Relaxed point defects in Ba7Ta8O24 (I4/mmm)

Each is one defect in a periodic cell, named by the atoms that it adds and removes. Nearby atoms may have rearranged, and its site needn't be the most stable one. Unless it was free, the lattice is the bulk crystal's, which may come from another functional.

One O vacancy (Ba14O47Ta16), relaxed in r2SCAN:
77
Lattice="4.0668 -4.0668 8.1447 0 0 16.2894 -8.1336 -8.1336 0" pbc="T T T"
O -6.071 -6.072 0.004
Ba -4.067 -4.07 0.005
Ta -6.122 -6.123 2.014
Ta -2.008 -2.009 2.009
O -6.073 -8.133 2.065
O -4.067 -6.093 2.051
Ba 0 -4.06 4.069
O 2.034 -2.033 4.071
O -4.065 -10.145 6.087
O -6.103 -8.124 6.113
Ta -6.049 -6.072 6.143
O -4.054 -6.135 6.072
Ta -2.042 -6.081 6.13
O 0 -6.098 6.111
O -2.007 -4.065 6.082
O 2.007 -4.065 6.083
Ta -2.056 -2.057 6.134
Ta 2.057 -2.057 6.134
O -0.001 -2.039 6.109
O -2.002 -6.13 8.143
O 2.002 -6.129 8.143
Ba 0 -4.064 8.146
O -2.004 -2.005 8.144
O 2.005 -2.007 8.148
Ba 0 -0.002 8.137
Ba -4.064 -8.141 8.151
O -4.067 -10.14 10.205
O -6.099 -8.134 10.177
O -2.036 -8.134 10.179
O -4.069 -6.119 10.189
Ta -2.058 -6.078 10.153
O 0.001 -6.099 10.179
O -2.006 -4.067 10.207
O 2.007 -4.065 10.208
Ta -2.054 -2.055 10.159
Ta 2.055 -2.055 10.157
O 0 -2.042 10.194
Ba -4.068 -12.19 12.204
O -6.09 -10.165 12.231
O -2.044 -10.166 12.232
Ba -4.066 -8.141 12.218
Ba 0.003 -8.128 12.241
O -6.1 -6.104 12.215
O -2.033 -6.102 12.218
O 2.033 -6.098 12.218
Ba -4.066 -4.072 12.184
Ba 0 -4.07 12.215
O -6.058 -8.146 14.231
O -2.076 -8.146 14.231
O -0.002 -6.078 14.229
O -0.012 -2.068 14.216
O -4.066 -6.098 14.253
Ta -2.013 -6.118 14.278
O -2.035 -4.072 14.254
O 2.036 -4.057 14.258
Ta 1.983 -2.004 14.287
O -6.052 -10.192 16.275
O -2.083 -10.194 16.275
Ba -4.067 -8.129 16.293
O -2.063 -6.071 16.289
Ba -0.003 -4.073 16.293
O -4.067 -10.167 18.331
Ta -6.122 -10.143 18.306
Ta -2.013 -10.145 18.306
Ta -2.012 -6.122 18.304
O 0 -6.074 18.347
O -2.03 -4.065 18.324
O 2.032 -4.065 18.322
O 0.002 -2.063 18.335
O -2.062 -8.134 18.353
Ba -4.067 -8.136 20.36
O -2.025 -6.101 20.361
O 2.025 -6.1 20.36
Ba 4.064 -4.064 20.385
Ta -2.056 -10.185 22.424
O -2.032 -8.139 22.399
Ta 2.042 -6.08 22.419
